Relaxed structures from a DFT study of the gas-phase protolysis Ir(MeCp)(cod) + HCl → Ir(cod)Cl + MeCpH; MeCpH: 1-methylcyclopentadiene, cod: 1,5-cyclooctadiene

They can include metastable forms and fragments. Learned potentials proposed many of the starting structures.

The reactants' complex (14 C, 1 Cl, 20 H and 1 Ir atoms, singlet), relaxed in ωB97X-D3(BJ):
36
pbc="F F F"
Ir 0.262 0.071 0.511
C 0.996 -3.123 1.3
H 1.671 -3.25 0.441
H -0.005 -3.471 1.006
H 1.353 -3.773 2.115
C 0.959 -1.692 1.749
C -0.129 -1.06 2.444
H -1.08 -1.532 2.691
C 0.247 0.276 2.761
H -0.357 1.002 3.304
C 1.564 0.491 2.227
H 2.145 1.408 2.317
C 2.02 -0.74 1.641
H 2.996 -0.921 1.194
C -1.371 -0.377 -0.767
H -2.093 -1.049 -0.289
C -0.164 -1 -1.241
H -0.088 -2.081 -1.071
C 0.627 -0.521 -2.447
H 0.102 -0.774 -3.388
H 1.574 -1.084 -2.46
C 0.936 0.979 -2.359
H 0.18 1.571 -2.897
H 1.893 1.196 -2.858
C 1.006 1.437 -0.901
H 1.987 1.811 -0.586
C -0.133 2.003 -0.227
H 0.079 2.772 0.527
C -1.485 2.16 -0.906
H -2.197 2.537 -0.156
H -1.43 2.937 -1.692
C -2.001 0.827 -1.473
H -1.809 0.756 -2.556
H -3.094 0.775 -1.359
Cl -3.161 0.809 1.995
H -2.002 0.629 1.412
